Crystal record: Nb3AlN2 (P63/mmc)

Nb3AlN2 was built from Ti3AlN2 (P63/mmc; itself a constructed crystal) by replacing Ti by Nb.

Our DFT code relaxed the cell in r2SCAN, with our DFT code's soft PAW datasets, plane waves to 500 eV, Gaussian smearing of 0.1 eV. A copy was also relaxed with the hybrid HSE06 (our DFT code), PBEsol (our DFT code) and the machine-learned potential SevenNet-l3i5.

Computing times, on virtual CPUs of a shared Intel Xeon server
Method | k-points | One run
r2SCAN (our DFT code) | 13×13×2 | 54 s on 1 CPU
PBEsol (our DFT code) | 13×13×2 | 49 s on 1 CPU
MS0 (VASP) | 13×13×2 | not given
r2SCAN+rVV10 (our DFT code) | 13×13×2 | 91 s on 2 CPUs
HSEsol (our DFT code) | 12×12×2 | 72 s on 6 CPUs
HSE06 (our DFT code) | 12×12×2 | 92 s on 6 CPUs
SevenNet-l3i5 | n/a | 1.2 s on 1 CPU
PBEsol+DMFT (w2dynamics) | 14×14×2 | not given
One run is the wall time to compute the 12-atom cell from scratch, at fixed geometry with those k-points, plus any analysis of its bands, orbitals and charges, which differs between methods. DMFT's k-points and times are for primitive cells, which can have fewer atoms, and one run covers its bands and all the iterations of its loop.

HSE06 tends to make a metal's bands too wide and its moments too large, so a GGA is often nearer to measurement. The density of states is a broadened average over interpolated bands, and can be 20% or more from the value at the Fermi level itself.

data_Nb3AlN2
_symmetry_space_group_name_H-M 'P63/mmc'
_symmetry_Int_Tables_number 194
_cell_length_a 3.087
_cell_length_b 3.087
_cell_length_c 19.09
_cell_angle_alpha 90
_cell_angle_beta 90
_cell_angle_gamma 120
loop_
_atom_site_label
_atom_site_fract_x
_atom_site_fract_y
_atom_site_fract_z
N1 0.6667 0.3333 0.0667
Al1 0 0 0.25
Nb1 0 0 0
Nb2 0.3333 0.6667 0.1318

At 0 K, PBEsol finds no imaginary vibration at the zone centre, though SevenNet-l3i5 finds it unstable, with imaginary vibration in a supercell of 48 atoms (down to 60i cm⁻¹).

Formation energy (eV/atom): r2SCAN gives −0.872, HSE06 gives −0.846, PBEsol gives −0.907, SevenNet-l3i5 gives −0.733
Volume per atom (Å³): r2SCAN gives 13.13, HSE06 gives 12.93, PBEsol gives 12.91, SevenNet-l3i5 gives 13.18
Bulk modulus (GPa): r2SCAN gives 218, PBEsol gives 221, SevenNet-l3i5 gives 175
Density of states within 0.4 eV of E_F (states/eV per atom): r2SCAN gives 0.57, HSE06 gives 0.48, PBEsol gives 0.56
Shear modulus (GPa): r2SCAN gives 97, PBEsol gives 101, SevenNet-l3i5 gives 66
Debye temperature from elasticity (K): r2SCAN gives 523, PBEsol gives 532, SevenNet-l3i5 gives 435

It has no band gap in r2SCAN, and the states at the Fermi level are mainly Nb d. It has none in HSEsol or HSE06 either. Dynamical mean-field theory (PBEsol+DMFT in w2dynamics; U = 3.1 eV and J = 0.48 eV on Nb d; a static U of 6 eV on N p) describes the paramagnet at 600 K. Such results depend on U and J, and some true Mott insulators stay metals. The paramagnet is a Fermi liquid. It has a mass enhancement of 1.1 and no large unscreened d moment.